Relaxed crystal structures

Mg2InN (P63/mmc), relaxed in r2SCAN:
{"group": "P6_3/mmc", "cell": {"a": 3.207, "c": 15.201}, "sites": [["Mg", "4f", "1/3", "2/3", 0.5672], ["In", "2c", "1/3", "2/3", 0.25], ["N", "2a", 0, 0, 0]]}

Mg2PbN (P63/mmc), relaxed in r2SCAN:
{"group": "P6_3/mmc", "cell": {"a": 3.274, "c": 15.083}, "sites": [["Mg", "4f", "1/3", "2/3", 0.5667], ["Pb", "2c", "1/3", "2/3", 0.25], ["N", "2a", 0, 0, 0]]}

Sc2MgN (P63/mmc), relaxed in r2SCAN:
{"group": "P6_3/mmc", "cell": {"a": 3.215, "c": 15.903}, "sites": [["Sc", "4f", "1/3", "2/3", 0.5758], ["Mg", "2c", "1/3", "2/3", 0.25], ["N", "2a", 0, 0, 0]]}

Mg2SnN (P63/mmc), relaxed in r2SCAN:
{"group": "P6_3/mmc", "cell": {"a": 3.231, "c": 14.897}, "sites": [["Mg", "4f", "1/3", "2/3", 0.568], ["Sn", "2c", "1/3", "2/3", 0.25], ["N", "2a", 0, 0, 0]]}

Mg2SbN (P63/mmc), relaxed in r2SCAN:
{"group": "P6_3/mmc", "cell": {"a": 3.244, "c": 14.579}, "sites": [["Mg", "4f", "1/3", "2/3", 0.569], ["Sb", "2c", "1/3", "2/3", 0.25], ["N", "2a", 0, 0, 0]]}

Mg2BiN (P63/mmc), relaxed in r2SCAN:
{"group": "P6_3/mmc", "cell": {"a": 3.306, "c": 14.824}, "sites": [["Mg", "4f", "1/3", "2/3", 0.5673], ["Bi", "2c", "1/3", "2/3", 0.25], ["N", "2a", 0, 0, 0]]}
